Relaxed crystal structures

AuInHfO5 (R3m), relaxed in r2SCAN:
{"group": "R3m", "cell": {"a": 3.541, "c": 27.528}, "sites": [["Au", "3a", 0, 0, 0], ["In", "3a", 0, 0, 0.2259], ["Hf", "3a", 0, 0, 0.4459], ["O", "3a", 0, 0, 0.0736], ["O", "3a", 0, 0, 0.5225], ["O", "3a", 0, 0, 0.6651], ["O", "3a", 0, 0, 0.795], ["O", "3a", 0, 0, 0.9261]]}

AuInHfO5 (P212121), relaxed in r2SCAN:
{"group": "P2_12_12_1", "cell": {"a": 6.936, "b": 3.885, "c": 16.215}, "sites": [["Au", "4a", 0.369, 0.2464, 0.0023], ["In", "4a", 0.1131, 0.4674, 0.1672], ["Hf", "4a", 0.6278, 0.488, 0.1866], ["O", "4a", 0.1166, 0.1219, 0.0517], ["O", "4a", 0.3987, 0.4973, 0.1079], ["O", "4a", 0.8384, 0.5123, 0.1024], ["O", "4a", 0.1364, -0.0325, 0.2266], ["O", "4a", 0.6066, -0.0152, 0.2208]]}

AuInHfO5 (C2/c), relaxed in r2SCAN:
{"group": "C2/c", "cell": {"a": 7.648, "b": 7.055, "c": 16.764, "beta": 84.43}, "sites": [["Au", "8f", 0.7457, 0.3878, 0.252], ["In", "8f", 0.8489, 0.1447, 0.0861], ["Hf", "8f", 0.8676, 0.6363, 0.0607], ["O", "8f", 0.6941, 0.1377, 0.2048], ["O", "8f", 0.8569, 0.4233, 0.1421], ["O", "8f", 0.871, 0.8593, 0.1369], ["O", "8f", 0.6308, 0.105, 0.0213], ["O", "8f", 0.6108, 0.6588, 0.035]]}

AuInHfO5 (C2/c), relaxed in r2SCAN:
{"group": "C2/c", "cell": {"a": 7.906, "b": 6.899, "c": 15.929, "beta": 86.59}, "sites": [["Au", "8f", 0.7517, 0.3776, 0.2502], ["Hf", "8f", 0.8584, 0.1279, 0.0767], ["In", "8f", 0.8712, 0.6284, 0.0645], ["O", "8f", 0.6922, 0.1285, 0.1962], ["O", "8f", 0.8934, 0.3842, 0.1429], ["O", "8f", 0.8885, 0.8702, 0.1421], ["O", "8f", 0.6318, 0.1304, 0.0219], ["O", "8f", 0.6137, 0.6201, 0.0298]]}

AuInHfO5 (C2/m), relaxed in r2SCAN:
{"group": "C2/m", "cell": {"a": 18.997, "b": 4.035, "c": 6.593, "beta": 85.61}, "sites": [["Au", "4i", 0.0698, 0, 0.8767], ["Hf", "4i", 0.1329, 0, 0.2922], ["In", "4i", 0.2286, 0, 0.6955], ["O", "4i", 0.0339, 0, 0.1747], ["O", "4i", 0.115, 0, 0.5988], ["O", "4i", 0.1652, 0, 0.97], ["O", "4i", 0.2429, 0, 0.3519], ["O", "4i", 0.3444, 0, 0.7197]]}

AuInHfO5 (P21/c), relaxed in r2SCAN:
{"group": "P2_1/c", "cell": {"a": 3.892, "b": 6.897, "c": 16.115, "beta": 86.81}, "sites": [["Au", "4e", 0.003, 0.3681, 0.2505], ["Hf", "4e", 0.2148, 0.1175, 0.0787], ["In", "4e", 0.2446, 0.621, 0.0638], ["O", "4e", 0.8722, 0.1191, 0.1973], ["O", "4e", 0.2778, 0.3799, 0.1432], ["O", "4e", 0.2771, 0.8575, 0.1425], ["O", "4e", 0.7391, 0.1041, 0.0306], ["O", "4e", 0.7549, 0.6456, 0.0169]]}

AuInHfO5 (P1), relaxed in r2SCAN:
{"group": "P1", "cell": {"a": 6.912, "b": 3.885, "c": 8.307, "alpha": 86.97, "beta": 79.33, "gamma": 89.97}, "sites": [["Au", "1a", 0.25, 0.02, 0.498], ["Au", "1a", 0.7521, 0.0135, 0.4925], ["Hf", "1a", 0.0809, 0.2173, 0.1582], ["Hf", "1a", 0.917, 0.7549, 0.8735], ["In", "1a", 0.5773, 0.2459, 0.1205], ["In", "1a", 0.426, 0.7812, 0.8313], ["O", "1a", 0.0258, 0.8888, 0.3924], ["O", "1a", 0.3123, 0.2846, 0.2842], ["O", "1a", 0.7853, 0.2688, 0.2746], ["O", "1a", 0.0838, 0.7375, 0.0701], ["O", "1a", 0.6245, 0.7557, 0.0268], ["O", "1a", 0.9071, 0.25, 0.947], ["O", "1a", 0.358, 0.2637, 0.9525], ["O", "1a", 0.1724, 0.7567, 0.7116], ["O", "1a", 0.7349, 0.7538, 0.7064], ["O", "1a", 0.4803, 0.146, 0.5955]]}

AuInHfO5 (P4212), relaxed in r2SCAN:
{"group": "P42_12", "cell": {"a": 8.235, "c": 5.401}, "sites": [["Au", "2c", 0.5, 0, 0.8332], ["Au", "2c", 0.5, 0, 0.3262], ["Hf", "4e", 0.3527, 0.3527, 0], ["In", "4f", 0.147, 0.147, 0.5], ["O", "4d", 0, 0, 0.2386], ["O", "8g", 0.2788, 0.091, 0.8598], ["O", "8g", 0.2857, 0.8903, 0.3346]]}

AuInHfO5 (P4212), relaxed in r2SCAN+rVV10:
{"group": "P42_12", "cell": {"a": 8.209, "c": 5.377}, "sites": [["Au", "2c", 0.5, 0, 0.8344], ["Au", "2c", 0.5, 0, 0.3279], ["Hf", "4e", 0.3527, 0.3527, 0], ["In", "4f", 0.147, 0.147, 0.5], ["O", "4d", 0, 0, 0.2387], ["O", "8g", 0.2787, 0.0919, 0.8615], ["O", "8g", 0.2846, 0.8917, 0.3371]]}

TlAuHfO5 (P1), relaxed in r2SCAN:
{"group": "P1", "cell": {"a": 7.072, "b": 3.911, "c": 8.299, "alpha": 88.41, "beta": 79.75, "gamma": 90.26}, "sites": [["Au", "1a", 0.25, 0.02, 0.498], ["Au", "1a", 0.7582, 0.0117, 0.4922], ["Hf", "1a", 0.0802, 0.2122, 0.1575], ["Hf", "1a", 0.9276, 0.7331, 0.8713], ["Tl", "1a", 0.5738, 0.2234, 0.1303], ["Tl", "1a", 0.4351, 0.7348, 0.8207], ["O", "1a", 0.0269, 0.9024, 0.3939], ["O", "1a", 0.3024, 0.3028, 0.2925], ["O", "1a", 0.7925, 0.2764, 0.2799], ["O", "1a", 0.0778, 0.7252, 0.0758], ["O", "1a", 0.6429, 0.733, 0.019], ["O", "1a", 0.9284, 0.2315, 0.9397], ["O", "1a", 0.3497, 0.2364, 0.9602], ["O", "1a", 0.1715, 0.7373, 0.701], ["O", "1a", 0.7509, 0.7439, 0.6983], ["O", "1a", 0.4858, 0.1262, 0.5913]]}

TlAuHfO5 (P4212), relaxed in r2SCAN:
{"group": "P42_12", "cell": {"a": 8.3, "c": 5.537}, "sites": [["Au", "2c", 0.5, 0, 0.8361], ["Au", "2c", 0.5, 0, 0.3229], ["Hf", "4e", 0.3522, 0.3522, 0], ["Tl", "4f", 0.1474, 0.1474, 0.5], ["O", "4d", 0, 0, 0.2271], ["O", "8g", 0.2827, 0.0947, 0.8666], ["O", "8g", 0.2846, 0.896, 0.3265]]}

AuInHfO5 (P21), relaxed in r2SCAN:
{"group": "P2_1", "cell": {"a": 5.521, "b": 3.425, "c": 21.395, "beta": 95.22}, "sites": [["Au", "2a", 0.1101, 0, 0.2853], ["Au", "2a", 0.3525, 0.5023, 0.612], ["In", "2a", 0.1521, 0.6595, 0.4434], ["In", "2a", 0.4249, 0.1535, 0.7686], ["Hf", "2a", 0.1919, 0.1663, 0.1159], ["Hf", "2a", 0.3093, 0.1648, 0.9417], ["O", "2a", 0.0036, 0.1663, 0.871], ["O", "2a", 0.0652, 0.2549, 0.6472], ["O", "2a", 0.1118, 0.6777, 0.5431], ["O", "2a", 0.1138, 0.6653, 0.9531], ["O", "2a", 0.2043, 0.6542, 0.7596], ["O", "2a", 0.3, 0.1743, 0.2154], ["O", "2a", 0.3699, 0.1596, 0.4351], ["O", "2a", 0.4055, 0.1626, 0.0403], ["O", "2a", 0.4219, 0.7546, 0.3211], ["O", "2a", 0.4752, 0.6592, 0.1321]]}

AuScHfO5 (P21), relaxed in r2SCAN:
{"group": "P2_1", "cell": {"a": 5.463, "b": 3.376, "c": 21.266, "beta": 95.09}, "sites": [["Au", "2a", 0.1054, 0, 0.2862], ["Au", "2a", 0.3581, 0.4986, 0.61], ["Sc", "2a", 0.1477, 0.6724, 0.4444], ["Sc", "2a", 0.4256, 0.1746, 0.7682], ["Hf", "2a", 0.1919, 0.182, 0.1183], ["Hf", "2a", 0.3115, 0.1804, 0.9412], ["O", "2a", 0.0121, 0.1819, 0.8677], ["O", "2a", 0.0631, 0.2549, 0.6442], ["O", "2a", 0.1158, 0.6862, 0.5411], ["O", "2a", 0.1095, 0.6809, 0.9529], ["O", "2a", 0.2147, 0.6768, 0.7555], ["O", "2a", 0.301, 0.1876, 0.2171], ["O", "2a", 0.355, 0.1753, 0.4336], ["O", "2a", 0.4065, 0.1788, 0.0411], ["O", "2a", 0.4236, 0.7547, 0.3203], ["O", "2a", 0.4735, 0.676, 0.1345]]}

AuScHfO5 (P1), relaxed in r2SCAN:
{"group": "P1", "cell": {"a": 6.762, "b": 3.884, "c": 8.243, "alpha": 87.08, "beta": 78.38, "gamma": 89.8}, "sites": [["Au", "1a", 0.25, 0.02, 0.498], ["Au", "1a", 0.7485, 0.0173, 0.4925], ["Hf", "1a", 0.0874, 0.2215, 0.1554], ["Hf", "1a", 0.9063, 0.7601, 0.8746], ["Sc", "1a", 0.5812, 0.2538, 0.1141], ["Sc", "1a", 0.4161, 0.7943, 0.8401], ["O", "1a", 0.0276, 0.8775, 0.3875], ["O", "1a", 0.3208, 0.2799, 0.2811], ["O", "1a", 0.782, 0.2673, 0.2724], ["O", "1a", 0.096, 0.7433, 0.0599], ["O", "1a", 0.6118, 0.7581, 0.0315], ["O", "1a", 0.8947, 0.2555, 0.9498], ["O", "1a", 0.3649, 0.264, 0.9509], ["O", "1a", 0.1717, 0.7602, 0.7142], ["O", "1a", 0.7227, 0.7616, 0.7101], ["O", "1a", 0.474, 0.1621, 0.6029]]}

AuInHfO5 (P21), relaxed in r2SCAN+rVV10:
{"group": "P2_1", "cell": {"a": 5.505, "b": 3.409, "c": 21.297, "beta": 95.21}, "sites": [["Au", "2a", 0.1125, -0.0026, 0.2857], ["Au", "2a", 0.3501, 0.5, 0.6118], ["In", "2a", 0.1551, 0.6606, 0.4436], ["In", "2a", 0.422, 0.154, 0.7683], ["Hf", "2a", 0.1923, 0.1668, 0.1163], ["Hf", "2a", 0.309, 0.1654, 0.9417], ["O", "2a", 0.0055, 0.1669, 0.8699], ["O", "2a", 0.0639, 0.2479, 0.6473], ["O", "2a", 0.1093, 0.6795, 0.5432], ["O", "2a", 0.1116, 0.6659, 0.9535], ["O", "2a", 0.2009, 0.655, 0.7596], ["O", "2a", 0.3028, 0.1754, 0.2159], ["O", "2a", 0.3742, 0.1611, 0.436], ["O", "2a", 0.4067, 0.1634, 0.0405], ["O", "2a", 0.4232, 0.7474, 0.3218], ["O", "2a", 0.4744, 0.6603, 0.1323]]}
